Relaxed structures from a DFT study of these cases:
- tetrakis(dimethylamido)hafnium adsorbed on a full inhibitor layer of methoxytrimethylsilane (bound by SiMe3(OMe) → SiC4H11O* + ½ H2; 2.5 per nm²) on bare Ru(0001)
- the reaction Hf(NMe2)4 → C8H23HfN4* + H* (by C-H scission; Hf(NMe2)4 = tetrakis(dimethylamido)hafnium) at a full inhibitor layer of methoxytrimethylsilane (bound by SiMe3(OMe) → SiC4H11O* + ½ H2; 2.5 per nm²) on bare Ru(0001)
- the reaction [C3H9OSi]* + Hf(NMe2)4 → NMe2* + [C3H9OSi]Hf(NMe2)3* (Hf(NMe2)4 = tetrakis(dimethylamido)hafnium) at a full inhibitor layer of methoxytrimethylsilane (bound by SiMe3(OMe) → SiC4H11O* + ½ H2; 2.5 per nm²) on bare Ru(0001)
- the reaction Hf(NMe2)4 → Hf(NMe2)3* + NMe2* (Hf(NMe2)4 = tetrakis(dimethylamido)hafnium) at a full inhibitor layer of methoxytrimethylsilane (bound by SiMe3(OMe) → SiC4H11O* + ½ H2; 2.5 per nm²) on bare Ru(0001)
- tetrakis(dimethylamido)hafnium adsorbed on a full inhibitor layer of methoxytrimethylsilane (bound by SiMe3(OMe) → SiC4H11O* + ½ H2; 2.5 per nm²), less one molecule per cell, on bare Ru(0001)
- the reaction Hf(NMe2)4 → C8H23HfN4* + H* (by C-H scission; Hf(NMe2)4 = tetrakis(dimethylamido)hafnium) at a full inhibitor layer of methoxytrimethylsilane (bound by SiMe3(OMe) → SiC4H11O* + ½ H2; 2.5 per nm²), less one molecule per cell, on bare Ru(0001)
- the reaction Hf(NMe2)4 → Hf(NMe2)3* + NMe2* (Hf(NMe2)4 = tetrakis(dimethylamido)hafnium) at a full inhibitor layer of methoxytrimethylsilane (bound by SiMe3(OMe) → SiC4H11O* + ½ H2; 2.5 per nm²), less one molecule per cell, on bare Ru(0001)
- the reaction [C3H9OSi]* + Hf(NMe2)4 → NMe2* + [C3H9OSi]Hf(NMe2)3* (Hf(NMe2)4 = tetrakis(dimethylamido)hafnium) at a full inhibitor layer of methoxytrimethylsilane (bound by SiMe3(OMe) → SiC4H11O* + ½ H2; 2.5 per nm²), less one molecule per cell, on bare Ru(0001)

They can include metastable forms and reference structures, such as a clean host or a free molecule. Learned potentials proposed many of the starting structures, and made any amorphous part.

A slab (C12H33O3Ru100Si3), relaxed in r2SCAN+rVV10 with the first 50 atoms held:
151
Lattice="13.485 0 0 -6.7425 11.6784 0 0 0 25" pbc="T T F"
Ru 0 1.557 6
Ru 2.697 1.557 6
Ru 5.394 1.557 6
Ru 8.091 1.557 6
Ru 10.788 1.557 6
Ru -1.349 3.893 6
Ru 1.348 3.893 6
Ru 4.045 3.893 6
Ru 6.742 3.893 6
Ru 9.439 3.893 6
Ru -2.697 6.229 6
Ru 0 6.229 6
Ru 2.697 6.229 6
Ru 5.394 6.229 6
Ru 8.091 6.229 6
Ru -4.046 8.564 6
Ru -1.349 8.564 6
Ru 1.348 8.564 6
Ru 4.045 8.564 6
Ru 6.742 8.564 6
Ru -5.394 10.9 6
Ru -2.697 10.9 6
Ru 0 10.9 6
Ru 2.697 10.9 6
Ru 5.394 10.9 6
Ru 1.348 0.779 8.126
Ru 4.045 0.779 8.126
Ru 6.742 0.779 8.126
Ru 9.439 0.779 8.126
Ru 12.136 0.779 8.126
Ru 0 3.114 8.126
Ru 2.697 3.114 8.126
Ru 5.394 3.114 8.126
Ru 8.091 3.114 8.126
Ru 10.788 3.114 8.126
Ru -1.349 5.45 8.126
Ru 1.348 5.45 8.126
Ru 4.045 5.45 8.126
Ru 6.742 5.45 8.126
Ru 9.439 5.45 8.126
Ru -2.697 7.786 8.126
Ru 0 7.786 8.126
Ru 2.697 7.786 8.126
Ru 5.394 7.786 8.126
Ru 8.091 7.786 8.126
Ru -4.046 10.121 8.126
Ru -1.349 10.121 8.126
Ru 1.348 10.121 8.126
Ru 4.045 10.121 8.126
Ru 6.742 10.121 8.126
Ru 8.067 1.546 10.212
Ru 0 1.557 10.249
Ru 5.392 1.559 10.241
Ru 4.043 3.887 10.246
Ru 6.746 3.892 10.245
Ru 2.683 6.237 10.244
Ru 8.106 6.229 10.192
Ru 6.744 8.549 10.249
Ru -5.388 10.913 10.229
Ru 0.008 10.906 10.241
Ru 5.379 10.905 10.238
Ru 2.706 1.558 10.269
Ru 10.78 1.555 10.266
Ru -1.35 3.893 10.251
Ru 1.341 3.898 10.263
Ru 9.443 3.892 10.26
Ru -2.694 6.227 10.253
Ru -0.002 6.225 10.253
Ru 5.407 6.238 10.251
Ru -4.044 8.554 10.255
Ru -1.35 8.565 10.255
Ru 1.351 8.557 10.251
Ru 4.047 8.565 10.266
Ru -2.694 10.895 10.258
Ru 2.704 10.91 10.263
Ru 4.062 0.734 12.34
Ru 1.356 0.809 12.277
Ru 12.177 0.778 12.335
Ru 0.002 3.133 12.291
Ru 2.647 3.107 12.318
Ru 8.106 3.115 12.329
Ru 10.804 3.174 12.309
Ru 6.713 5.419 12.319
Ru -1.354 5.45 12.311
Ru 1.32 5.459 12.301
Ru 4.041 5.47 12.302
Ru 9.422 5.46 12.287
Ru -2.664 7.755 12.303
Ru -0.001 7.796 12.306
Ru 2.669 7.808 12.297
Ru 8.089 7.816 12.327
Ru -4.043 10.084 12.305
Ru -1.316 10.104 12.29
Ru 1.35 10.077 12.301
Ru 4.019 10.106 12.299
Ru 6.767 10.123 12.266
Ru 6.732 0.762 12.357
Ru 5.374 7.805 12.357
Ru 9.488 0.763 12.488
Ru 5.333 3.16 12.506
C 8.033 1.472 13.752
C 5.484 4.759 13.825
C 7.937 9.165 14.023
H 8.118 2.648 14.054
H 4.445 5.263 14.089
H 7.187 10.04 14.144
H -4.598 9.594 14.42
O 12.187 0.611 14.518
O 4.33 0.754 14.52
Si 10.473 0.852 14.65
Si 4.666 2.434 14.658
H 2.215 3.201 14.677
O 5.588 7.828 14.679
H 7.79 1.114 14.758
H 5.944 4.803 14.817
H 0.668 0.88 14.996
H 8.164 5.874 15.045
H 3.591 7.448 14.955
H 10.762 3.319 15.122
H -0.323 2.345 15.152
C -0.311 1.259 15.308
Si 7.122 8.115 15.336
H 3.536 10.172 15.34
H -2.624 10.573 15.337
C 3.063 3.14 15.379
H -4.061 11.623 15.485
C -2.967 11.595 15.52
C 4.499 7.516 15.558
C 10.37 2.446 15.659
H 3.216 4.15 15.766
C 3.226 11.12 15.788
H 9.338 2.674 15.934
H 6.812 3.039 15.854
C 7.982 6.559 15.877
H 2.143 11.068 15.92
C 5.894 2.506 16.106
H 4.671 6.557 16.057
H 2.731 2.508 16.212
H 8.953 6.818 16.313
H 4.376 8.301 16.306
H -0.473 1.03 16.367
H 6.177 1.499 16.424
H 4.115 0.242 16.507
H 10.94 2.343 16.588
H 7.404 6.041 16.649
H 6.218 10.055 16.589
C 6.85 9.198 16.84
H 3.692 11.214 16.776
H 5.444 3.011 16.966
H 7.813 9.584 17.189
H 6.391 8.668 17.678

A slab (C12H33O3Ru100Si3), relaxed in r2SCAN+rVV10 with the first 50 atoms held:
151
Lattice="13.485 0 0 -6.7425 11.6784 0 0 0 25" pbc="T T F"
Ru 0 1.557 6
Ru 2.697 1.557 6
Ru 5.394 1.557 6
Ru 8.091 1.557 6
Ru 10.788 1.557 6
Ru -1.349 3.893 6
Ru 1.348 3.893 6
Ru 4.045 3.893 6
Ru 6.742 3.893 6
Ru 9.439 3.893 6
Ru -2.697 6.229 6
Ru 0 6.229 6
Ru 2.697 6.229 6
Ru 5.394 6.229 6
Ru 8.091 6.229 6
Ru -4.046 8.564 6
Ru -1.349 8.564 6
Ru 1.348 8.564 6
Ru 4.045 8.564 6
Ru 6.742 8.564 6
Ru -5.394 10.9 6
Ru -2.697 10.9 6
Ru 0 10.9 6
Ru 2.697 10.9 6
Ru 5.394 10.9 6
Ru 1.348 0.779 8.126
Ru 4.045 0.779 8.126
Ru 6.742 0.779 8.126
Ru 9.439 0.779 8.126
Ru 12.136 0.779 8.126
Ru 0 3.114 8.126
Ru 2.697 3.114 8.126
Ru 5.394 3.114 8.126
Ru 8.091 3.114 8.126
Ru 10.788 3.114 8.126
Ru -1.349 5.45 8.126
Ru 1.348 5.45 8.126
Ru 4.045 5.45 8.126
Ru 6.742 5.45 8.126
Ru 9.439 5.45 8.126
Ru -2.697 7.786 8.126
Ru 0 7.786 8.126
Ru 2.697 7.786 8.126
Ru 5.394 7.786 8.126
Ru 8.091 7.786 8.126
Ru -4.046 10.121 8.126
Ru -1.349 10.121 8.126
Ru 1.348 10.121 8.126
Ru 4.045 10.121 8.126
Ru 6.742 10.121 8.126
Ru 8.065 1.546 10.212
Ru 0 1.556 10.249
Ru 5.391 1.559 10.241
Ru 4.044 3.886 10.245
Ru 6.746 3.892 10.246
Ru 2.682 6.237 10.244
Ru 8.106 6.229 10.193
Ru 6.744 8.549 10.249
Ru -5.388 10.912 10.229
Ru 0.008 10.905 10.242
Ru 5.379 10.906 10.239
Ru 2.705 1.558 10.27
Ru 10.78 1.555 10.266
Ru -1.35 3.894 10.25
Ru 1.342 3.898 10.263
Ru 9.443 3.893 10.26
Ru -2.694 6.227 10.252
Ru -0.002 6.224 10.253
Ru 5.408 6.238 10.25
Ru -4.045 8.554 10.255
Ru -1.351 8.565 10.254
Ru 1.352 8.557 10.251
Ru 4.047 8.565 10.266
Ru -2.695 10.896 10.258
Ru 2.704 10.911 10.263
Ru 4.061 0.735 12.341
Ru 1.355 0.811 12.277
Ru 12.177 0.779 12.335
Ru 0.005 3.133 12.29
Ru 2.647 3.106 12.315
Ru 8.106 3.114 12.328
Ru 10.806 3.171 12.308
Ru 6.712 5.419 12.321
Ru -1.353 5.452 12.309
Ru 1.32 5.459 12.302
Ru 4.042 5.468 12.3
Ru 9.423 5.46 12.287
Ru -2.665 7.756 12.302
Ru 0 7.796 12.306
Ru 2.667 7.806 12.297
Ru 8.088 7.815 12.329
Ru -4.043 10.083 12.305
Ru -1.318 10.101 12.289
Ru 1.349 10.076 12.301
Ru 4.02 10.106 12.299
Ru 6.765 10.121 12.266
Ru 6.733 0.763 12.357
Ru 5.374 7.804 12.356
Ru 9.49 0.764 12.486
Ru 5.333 3.16 12.507
C 8.034 1.473 13.75
C 5.483 4.757 13.829
C 7.937 9.167 14.024
H 8.114 2.649 14.054
H 4.444 5.262 14.09
H 7.185 10.04 14.145
H -4.601 9.596 14.427
O 12.187 0.618 14.521
O 4.338 0.753 14.517
Si 10.474 0.861 14.65
Si 4.68 2.432 14.663
H 2.244 3.234 14.684
O 5.588 7.823 14.673
H 7.795 1.113 14.757
H 5.936 4.796 14.825
H 3.593 7.427 14.939
H 0.669 0.895 14.998
H 8.079 5.83 15.029
H -0.327 2.358 15.144
H 10.718 3.342 15.091
C -0.313 1.273 15.307
Si 7.124 8.106 15.327
H 3.535 10.187 15.349
H -2.621 10.566 15.317
C 3.083 3.141 15.394
C 4.495 7.518 15.549
H -4.043 11.629 15.505
C -2.949 11.589 15.518
C 10.363 2.464 15.645
H 3.249 4.137 15.813
C 7.995 6.548 15.847
C 3.229 11.135 15.798
H 9.333 2.671 15.945
H 6.826 3.032 15.864
H 2.146 11.084 15.938
C 5.912 2.489 16.108
H 4.672 6.571 16.07
H 2.735 2.492 16.207
H 9.011 6.793 16.173
H 4.356 8.317 16.279
H -0.474 1.051 16.367
H 6.204 1.478 16.406
H 4.156 0.221 16.503
H 10.96 2.385 16.559
H 6.255 10.056 16.589
H 7.484 6.076 16.692
C 6.852 9.175 16.842
H 3.702 11.231 16.782
H 5.461 2.972 16.98
H 7.817 9.524 17.222
H 6.353 8.647 17.658

A slab (C20H57HfN4O3Ru100Si3), relaxed in r2SCAN+rVV10 with the first 50 atoms held:
188
Lattice="13.485 0 0 -6.7425 11.6784 0 0 0 27.5" pbc="T T F"
Ru 0 1.557 6
Ru 2.697 1.557 6
Ru 5.394 1.557 6
Ru 8.091 1.557 6
Ru 10.788 1.557 6
Ru -1.349 3.893 6
Ru 1.348 3.893 6
Ru 4.045 3.893 6
Ru 6.742 3.893 6
Ru 9.439 3.893 6
Ru -2.697 6.229 6
Ru 0 6.229 6
Ru 2.697 6.229 6
Ru 5.394 6.229 6
Ru 8.091 6.229 6
Ru -4.046 8.564 6
Ru -1.349 8.564 6
Ru 1.348 8.564 6
Ru 4.045 8.564 6
Ru 6.742 8.564 6
Ru -5.394 10.9 6
Ru -2.697 10.9 6
Ru 0 10.9 6
Ru 2.697 10.9 6
Ru 5.394 10.9 6
Ru 1.348 0.779 8.126
Ru 4.045 0.779 8.126
Ru 6.742 0.779 8.126
Ru 9.439 0.779 8.126
Ru 12.136 0.779 8.126
Ru 0 3.114 8.126
Ru 2.697 3.114 8.126
Ru 5.394 3.114 8.126
Ru 8.091 3.114 8.126
Ru 10.788 3.114 8.126
Ru -1.349 5.45 8.126
Ru 1.348 5.45 8.126
Ru 4.045 5.45 8.126
Ru 6.742 5.45 8.126
Ru 9.439 5.45 8.126
Ru -2.697 7.786 8.126
Ru 0 7.786 8.126
Ru 2.697 7.786 8.126
Ru 5.394 7.786 8.126
Ru 8.091 7.786 8.126
Ru -4.046 10.121 8.126
Ru -1.349 10.121 8.126
Ru 1.348 10.121 8.126
Ru 4.045 10.121 8.126
Ru 6.742 10.121 8.126
Ru 0.004 1.553 10.246
Ru 5.39 1.561 10.233
Ru 8.07 1.55 10.207
Ru 4.045 3.884 10.239
Ru 6.746 3.889 10.246
Ru -2.697 6.241 10.249
Ru 2.684 6.237 10.239
Ru 5.407 6.235 10.245
Ru 8.106 6.232 10.188
Ru -5.395 10.912 10.22
Ru 0.02 10.906 10.223
Ru 5.38 10.906 10.244
Ru 2.704 1.559 10.265
Ru 10.782 1.554 10.255
Ru -1.351 3.89 10.253
Ru 1.345 3.897 10.265
Ru 9.442 3.89 10.261
Ru -0.001 6.231 10.251
Ru 1.349 8.547 10.261
Ru 6.744 8.546 10.252
Ru -4.047 8.554 10.25
Ru -1.346 8.555 10.26
Ru 4.049 8.564 10.271
Ru -2.701 10.893 10.265
Ru 2.701 10.908 10.268
Ru 1.368 0.801 12.277
Ru 4.055 0.751 12.347
Ru 6.732 0.765 12.336
Ru 12.182 0.792 12.321
Ru 0.02 3.119 12.285
Ru 2.645 3.104 12.309
Ru 8.113 3.109 12.336
Ru 10.795 3.163 12.295
Ru -1.369 5.402 12.289
Ru 1.341 5.445 12.293
Ru 6.712 5.412 12.317
Ru 4.037 5.459 12.3
Ru 9.399 5.454 12.284
Ru 2.688 7.801 12.299
Ru 8.077 7.8 12.335
Ru -4.085 10.121 12.315
Ru 1.375 10.096 12.286
Ru 4.027 10.103 12.302
Ru 6.757 10.114 12.276
Ru -1.303 10.168 12.276
Ru -2.646 7.716 12.421
Ru 0.028 7.774 12.409
Ru 5.372 7.793 12.353
Ru 9.484 0.761 12.499
Ru 5.338 3.147 12.508
H -2.696 9.369 13.231
C 8.014 1.44 13.758
C 5.483 4.745 13.815
C 7.875 9.125 14.043
H 8.111 2.598 14.077
H 4.433 5.246 14.068
H 7.052 9.925 14.169
C -1.895 7.417 14.434
H -0.997 9.98 14.433
O 12.144 1.015 14.487
H -4.703 9.618 14.455
O 4.354 0.727 14.571
N -0.494 7.881 14.566
Si 10.442 0.811 14.661
H 7.752 1.053 14.749
Si 4.744 2.407 14.673
H -1.947 6.334 14.675
O 5.583 7.74 14.694
H 2.315 3.108 14.77
H 5.906 4.779 14.825
H 7.915 5.625 14.891
H 0.291 4.647 14.963
H 3.583 7.396 15.007
C -0.387 9.261 15.028
H 0.654 9.589 14.967
H 0.597 1.143 15.086
H -2.592 7.956 15.098
H 4.076 10.081 15.147
Si 7.143 7.959 15.302
H 2.53 0.235 15.44
C -0.345 0.711 15.44
C 3.184 3.146 15.442
H 10.086 3.183 15.448
H -0.985 3.515 15.385
H -2.974 10.639 15.417
C 3.6 0.032 15.549
C 4.516 7.386 15.576
H 6.519 11.31 15.557
H 3.326 4.196 15.713
C 8.056 6.377 15.67
H 9.127 6.594 15.698
C 3.56 10.9 15.661
C -0.151 4.092 15.807
H 2.514 10.601 15.757
C 10.053 2.187 15.899
H 6.908 3.011 15.863
H 4.673 6.384 15.989
C 5.993 2.47 16.108
H -0.764 9.401 16.063
H 0.615 3.393 16.163
H -0.604 1.154 16.407
H 6.279 1.459 16.415
H 9.072 2.057 16.363
H 2.913 2.601 16.355
H 4.447 8.106 16.392
H 3.929 0.325 16.553
H 7.774 5.962 16.643
Hf -0.33 6.954 16.551
H 10.796 2.148 16.701
H 3.978 11.006 16.669
N -0.559 4.993 16.861
C 6.931 8.856 16.942
H 6.189 9.656 16.883
H 5.542 2.961 16.977
H 7.88 9.311 17.242
N 1.464 7.325 17.429
H 1.295 9.428 17.368
H -2.988 6.206 17.491
H 2.928 8.84 17.64
H 2.004 5.312 17.718
H 6.628 8.179 17.746
H -3.777 7.765 17.767
N -1.659 7.806 17.844
H -1.866 3.722 17.939
H 3.341 6.463 17.888
C 1.872 8.645 17.867
C -0.958 4.323 18.078
C 2.27 6.306 18.079
C -2.926 7.134 18.065
H -2.385 9.732 18.321
H -0.163 3.648 18.43
H -0.631 9.533 18.468
C -1.587 9.028 18.61
H -1.152 5.051 18.869
H 1.74 8.77 18.953
H -3.065 6.879 19.126
H 2.136 6.322 19.172
H -1.702 8.837 19.687

A slab (C20H57HfN4O3Ru100Si3), relaxed in r2SCAN+rVV10 with the first 50 atoms held:
188
Lattice="13.485 0 0 -6.7425 11.6784 0 0 0 27.5" pbc="T T F"
Ru 0 1.557 6
Ru 2.697 1.557 6
Ru 5.394 1.557 6
Ru 8.091 1.557 6
Ru 10.788 1.557 6
Ru -1.349 3.893 6
Ru 1.348 3.893 6
Ru 4.045 3.893 6
Ru 6.742 3.893 6
Ru 9.439 3.893 6
Ru -2.697 6.229 6
Ru 0 6.229 6
Ru 2.697 6.229 6
Ru 5.394 6.229 6
Ru 8.091 6.229 6
Ru -4.046 8.564 6
Ru -1.349 8.564 6
Ru 1.348 8.564 6
Ru 4.045 8.564 6
Ru 6.742 8.564 6
Ru -5.394 10.9 6
Ru -2.697 10.9 6
Ru 0 10.9 6
Ru 2.697 10.9 6
Ru 5.394 10.9 6
Ru 1.348 0.779 8.126
Ru 4.045 0.779 8.126
Ru 6.742 0.779 8.126
Ru 9.439 0.779 8.126
Ru 12.136 0.779 8.126
Ru 0 3.114 8.126
Ru 2.697 3.114 8.126
Ru 5.394 3.114 8.126
Ru 8.091 3.114 8.126
Ru 10.788 3.114 8.126
Ru -1.349 5.45 8.126
Ru 1.348 5.45 8.126
Ru 4.045 5.45 8.126
Ru 6.742 5.45 8.126
Ru 9.439 5.45 8.126
Ru -2.697 7.786 8.126
Ru 0 7.786 8.126
Ru 2.697 7.786 8.126
Ru 5.394 7.786 8.126
Ru 8.091 7.786 8.126
Ru -4.046 10.121 8.126
Ru -1.349 10.121 8.126
Ru 1.348 10.121 8.126
Ru 4.045 10.121 8.126
Ru 6.742 10.121 8.126
Ru 5.391 1.563 10.234
Ru 8.068 1.551 10.204
Ru 4.043 3.884 10.24
Ru 6.748 3.892 10.245
Ru -2.697 6.239 10.249
Ru 2.684 6.235 10.24
Ru 5.408 6.234 10.247
Ru 8.11 6.233 10.189
Ru -5.395 10.915 10.217
Ru 0.018 10.909 10.225
Ru 5.38 10.905 10.234
Ru 0 1.555 10.252
Ru 2.703 1.56 10.265
Ru 10.784 1.556 10.263
Ru -1.35 3.889 10.261
Ru 1.343 3.895 10.265
Ru 9.443 3.891 10.261
Ru -0.002 6.231 10.254
Ru 1.348 8.547 10.26
Ru 6.745 8.543 10.252
Ru -4.048 8.555 10.252
Ru -1.345 8.556 10.258
Ru 4.047 8.562 10.267
Ru -2.701 10.895 10.266
Ru 2.702 10.906 10.263
Ru 1.366 0.803 12.279
Ru 4.057 0.759 12.347
Ru 6.736 0.77 12.341
Ru 12.176 0.77 12.333
Ru 0.012 3.116 12.298
Ru 2.645 3.105 12.309
Ru 8.114 3.114 12.329
Ru 10.809 3.16 12.307
Ru -1.365 5.405 12.293
Ru 1.339 5.441 12.294
Ru 6.719 5.418 12.321
Ru 4.039 5.46 12.301
Ru 9.398 5.455 12.285
Ru 2.684 7.799 12.297
Ru 5.369 7.795 12.35
Ru 8.074 7.802 12.343
Ru -4.083 10.128 12.311
Ru 1.375 10.096 12.283
Ru 4.027 10.099 12.291
Ru 6.758 10.111 12.261
Ru -1.304 10.172 12.275
Ru -2.649 7.719 12.416
Ru 0.025 7.778 12.406
Ru 9.476 0.753 12.475
Ru 5.34 3.158 12.505
H -2.702 9.371 13.226
C 8.032 1.464 13.75
C 5.494 4.757 13.822
H 8.137 2.634 14.057
H 4.452 5.26 14.08
C 7.852 9.135 14.052
H 7.05 9.96 14.158
C -1.904 7.421 14.429
H -1.035 9.994 14.43
O 12.096 0.464 14.507
H -4.721 9.617 14.462
O 4.379 0.755 14.564
Si 10.403 0.767 14.641
N -0.503 7.895 14.56
Si 4.755 2.438 14.676
H -1.949 6.342 14.675
O 5.54 7.764 14.683
H 7.776 1.104 14.753
H 2.3 3.041 14.814
H 5.945 4.802 14.82
H 3.536 7.385 14.93
H 8.149 5.827 15.025
C -0.411 9.281 15.012
H 0.627 9.617 14.964
H 10.6 3.248 15.14
H -2.618 7.958 15.078
H 0.57 5.081 15.246
H 0.471 0.125 15.27
H -0.033 1.825 15.282
H -0.663 3.839 15.302
Si 7.067 8.049 15.347
H -3.059 10.681 15.334
C -0.373 0.8 15.435
H 3.2 10.101 15.373
C 3.604 0.073 15.531
H 2.551 0.366 15.472
C 3.186 3.149 15.456
C 4.438 7.461 15.543
C 10.328 2.336 15.684
H 3.294 4.215 15.671
H 6.941 3.01 15.839
C 3.105 11.09 15.828
C 0.014 4.425 15.941
C 7.964 6.502 15.864
C 6.008 2.511 16.106
H 9.327 2.486 16.096
H 4.602 6.506 16.054
H -0.785 9.432 16.057
H 2.058 11.224 16.115
H 8.931 6.768 16.304
H 4.301 8.251 16.284
H 2.969 2.64 16.402
H 0.752 3.747 16.389
H 3.987 0.283 16.536
H 12.748 0.674 16.46
H 6.259 1.504 16.453
H 11.013 2.227 16.529
H 7.398 5.967 16.635
Hf -0.487 7.151 16.617
H 6.045 9.874 16.686
H 3.699 11.116 16.749
H -3.239 8.94 16.77
N -0.674 5.197 16.948
C 6.76 9.073 16.891
H 5.576 3.051 16.954
H 7.692 9.539 17.225
N 1.315 7.478 17.517
H 2.007 5.492 17.591
H -2.042 3.775 17.707
H 6.376 8.479 17.724
H 0.97 9.552 17.703
C -2.962 8.812 17.819
H 2.666 9.082 17.818
H 3.246 6.716 17.919
C -1.225 4.426 18.035
N -1.779 7.996 17.954
C 2.187 6.458 18.064
C 1.643 8.775 18.075
H -3.823 8.357 18.331
H -2.822 9.815 18.253
H -0.454 3.789 18.496
H -1.623 5.09 18.803
H 2.04 6.337 19.15
H 1.568 8.772 19.175
C -1.457 7.808 19.36
H -0.551 7.207 19.477
H -2.272 7.296 19.893
H -1.287 8.769 19.867

A slab (C12H33O3Ru100Si3), relaxed in r2SCAN+rVV10 with the first 50 atoms held:
151
Lattice="13.485 0 0 -6.7425 11.6784 0 0 0 25" pbc="T T F"
Ru 0 1.557 6
Ru 2.697 1.557 6
Ru 5.394 1.557 6
Ru 8.091 1.557 6
Ru 10.788 1.557 6
Ru -1.349 3.893 6
Ru 1.348 3.893 6
Ru 4.045 3.893 6
Ru 6.742 3.893 6
Ru 9.439 3.893 6
Ru -2.697 6.229 6
Ru 0 6.229 6
Ru 2.697 6.229 6
Ru 5.394 6.229 6
Ru 8.091 6.229 6
Ru -4.046 8.564 6
Ru -1.349 8.564 6
Ru 1.348 8.564 6
Ru 4.045 8.564 6
Ru 6.742 8.564 6
Ru -5.394 10.9 6
Ru -2.697 10.9 6
Ru 0 10.9 6
Ru 2.697 10.9 6
Ru 5.394 10.9 6
Ru 1.348 0.779 8.126
Ru 4.045 0.779 8.126
Ru 6.742 0.779 8.126
Ru 9.439 0.779 8.126
Ru 12.136 0.779 8.126
Ru 0 3.114 8.126
Ru 2.697 3.114 8.126
Ru 5.394 3.114 8.126
Ru 8.091 3.114 8.126
Ru 10.788 3.114 8.126
Ru -1.349 5.45 8.126
Ru 1.348 5.45 8.126
Ru 4.045 5.45 8.126
Ru 6.742 5.45 8.126
Ru 9.439 5.45 8.126
Ru -2.697 7.786 8.126
Ru 0 7.786 8.126
Ru 2.697 7.786 8.126
Ru 5.394 7.786 8.126
Ru 8.091 7.786 8.126
Ru -4.046 10.121 8.126
Ru -1.349 10.121 8.126
Ru 1.348 10.121 8.126
Ru 4.045 10.121 8.126
Ru 6.742 10.121 8.126
Ru 8.065 1.546 10.211
Ru 0 1.556 10.249
Ru 5.391 1.559 10.241
Ru 4.044 3.886 10.246
Ru 6.746 3.892 10.246
Ru 2.683 6.237 10.244
Ru 8.106 6.229 10.193
Ru 6.743 8.549 10.248
Ru -5.388 10.913 10.228
Ru 0.008 10.905 10.241
Ru 5.379 10.905 10.239
Ru 2.706 1.558 10.27
Ru 10.78 1.555 10.265
Ru -1.349 3.894 10.251
Ru 1.342 3.898 10.263
Ru 9.443 3.893 10.26
Ru -2.694 6.227 10.252
Ru -0.002 6.225 10.253
Ru 5.407 6.239 10.251
Ru -4.044 8.555 10.255
Ru -1.35 8.565 10.254
Ru 1.351 8.557 10.251
Ru 4.048 8.565 10.266
Ru -2.694 10.896 10.258
Ru 2.704 10.911 10.263
Ru 4.061 0.734 12.341
Ru 1.355 0.81 12.277
Ru 12.176 0.779 12.334
Ru 0.004 3.132 12.291
Ru 2.647 3.107 12.317
Ru 8.106 3.114 12.328
Ru 10.805 3.172 12.307
Ru 6.712 5.418 12.32
Ru -1.353 5.45 12.31
Ru 1.32 5.458 12.302
Ru 4.042 5.469 12.301
Ru 9.423 5.459 12.287
Ru -2.664 7.755 12.302
Ru 0 7.796 12.306
Ru 2.669 7.807 12.297
Ru 8.089 7.815 12.327
Ru -4.044 10.083 12.306
Ru -1.318 10.103 12.289
Ru 1.35 10.077 12.301
Ru 4.02 10.106 12.299
Ru 6.765 10.123 12.265
Ru 6.732 0.762 12.357
Ru 5.375 7.805 12.357
Ru 9.488 0.764 12.486
Ru 5.332 3.16 12.508
C 8.033 1.473 13.751
C 5.485 4.758 13.827
C 7.945 9.172 14.017
H 8.116 2.648 14.055
H 4.447 5.266 14.089
H 7.19 10.041 14.143
H -4.592 9.605 14.417
O 12.177 0.611 14.517
O 4.333 0.745 14.521
Si 10.463 0.849 14.651
Si 4.667 2.428 14.659
H 2.212 3.178 14.686
O 5.606 7.824 14.679
H 7.789 1.113 14.757
H 5.938 4.795 14.823
H 0.659 0.871 14.996
H 8.114 5.839 15.023
H 3.612 7.426 14.957
H 10.682 3.329 15.112
H -0.33 2.334 15.176
C -0.32 1.246 15.316
Si 7.144 8.11 15.326
H 3.486 10.165 15.316
H -2.707 10.57 15.327
C 3.066 3.135 15.383
H 2.647 0.003 15.478
C -3.003 11.606 15.514
C 4.517 7.518 15.561
C 10.349 2.441 15.662
H 3.216 4.153 15.75
C 8.016 6.552 15.845
C 3.218 11.114 15.787
H 6.818 3.022 15.856
H 9.321 2.627 15.981
H 2.138 11.09 15.955
C 5.894 2.498 16.108
H 4.699 6.571 16.08
H 2.745 2.517 16.231
H 9.026 6.799 16.187
H 4.382 8.317 16.292
H -0.482 1.001 16.371
H 6.168 1.489 16.431
H 4.092 0.231 16.505
H 10.961 2.362 16.567
H 6.252 10.042 16.599
H 7.496 6.072 16.68
C 6.879 9.179 16.842
H 3.718 11.183 16.76
H 5.447 3.009 16.965
H 7.843 9.555 17.196
H 6.415 8.642 17.673
